Relaxed structures: R-3m LaCuO2(01-12) on Pca21 CoAsS(010)

4 cells of LaCuO2(01-12) on 3 of CoAsS(010), with [2-1-10] along [101]; the film is strained by +2.2% and −2.9% in the plane and +0.8% along its normal. The learned potential PET-MAD placed the film on the substrate, for up to three pairs of terminations. DFT then relaxed up to 6 Å on each side of the interface, with the rest of the substrate held and the rest of the film rigid, and the same atoms of each slab alone.

The strained slab of R-3m LaCuO2(01-12) alone (24 Cu, 24 La and 48 O atoms), relaxed in r2SCAN+rVV10:
96
Lattice="5.5386 5.544 0 -11.0771 5.544 0 0 0 30.24" pbc="T T F"
O 0.467 2.746 6.83
O -6.457 4.132 6.83
O 3.236 5.518 6.83
O -3.688 6.903 6.83
La -0.114 0.556 7.401
La 2.655 3.328 7.401
La -4.268 4.713 7.4
La -1.499 7.486 7.401
Cu -0.701 3.916 7.481
Cu -7.624 5.302 7.481
Cu 2.068 6.688 7.48
Cu -4.855 8.074 7.481
O -4.661 2.337 8.059
O -1.891 5.109 8.059
O -8.814 6.495 8.059
O -6.045 9.268 8.06
O -0.193 0.634 9.73
O 2.576 3.406 9.73
O -4.347 4.792 9.73
O -1.578 7.564 9.73
Cu -1.356 1.8 10.427
La -4.798 2.472 10.448
Cu 1.413 4.571 10.427
La -2.029 5.244 10.448
Cu -5.51 5.957 10.427
La -8.952 6.63 10.448
Cu -2.74 8.73 10.427
La -6.183 9.402 10.448
O -2.51 2.955 11.143
O 0.259 5.727 11.144
O -6.663 7.113 11.143
O -3.894 9.885 11.144
O -4.917 2.597 12.883
O -2.148 5.369 12.883
O -9.071 6.755 12.883
O -6.302 9.527 12.883
Cu 0.828 2.374 13.564
La -2.636 3.071 13.568
Cu -6.095 3.76 13.564
Cu 3.597 5.146 13.564
La 0.133 5.843 13.568
Cu -3.326 6.532 13.564
La -6.79 7.229 13.568
La -4.02 10.001 13.568
O -0.348 3.537 14.249
O -7.272 4.923 14.249
O 2.421 6.309 14.249
O -4.502 7.695 14.249
O -2.7 3.15 15.996
O 0.069 5.922 15.996
O -6.854 7.308 15.996
O -4.085 10.08 15.996
La -0.419 3.624 16.68
Cu -3.878 4.313 16.677
La -7.342 5.01 16.68
Cu -10.801 5.699 16.677
La 2.35 6.396 16.68
Cu -1.109 7.085 16.677
La -4.573 7.782 16.68
Cu -8.032 8.471 16.677
O -0.901 1.319 17.362
O 1.868 4.091 17.362
O -5.055 5.477 17.362
O -2.286 8.249 17.362
O -0.518 3.717 19.089
O -7.441 5.103 19.089
O 2.251 6.489 19.089
O -4.672 7.875 19.089
La -1.004 1.43 19.788
La 1.765 4.202 19.788
Cu -1.678 4.882 19.796
La -5.158 5.588 19.788
Cu -8.601 6.268 19.796
Cu 1.091 7.654 19.796
La -2.389 8.36 19.788
Cu -5.832 9.04 19.796
O 1.307 1.889 20.502
O -5.617 3.275 20.502
O 4.076 4.661 20.502
O -2.847 6.047 20.502
O -1.119 1.55 22.156
O 1.651 4.322 22.156
O -5.272 5.708 22.156
O -2.503 8.48 22.156
Cu -2.313 2.753 22.716
Cu 0.456 5.525 22.716
Cu -6.467 6.911 22.716
Cu -3.697 9.683 22.716
La 1.246 1.954 22.834
La -5.678 3.34 22.834
La 4.015 4.726 22.834
La -2.908 6.112 22.834
O -3.488 3.918 23.367
O -10.412 5.304 23.367
O -0.719 6.69 23.367
O -7.642 8.076 23.367
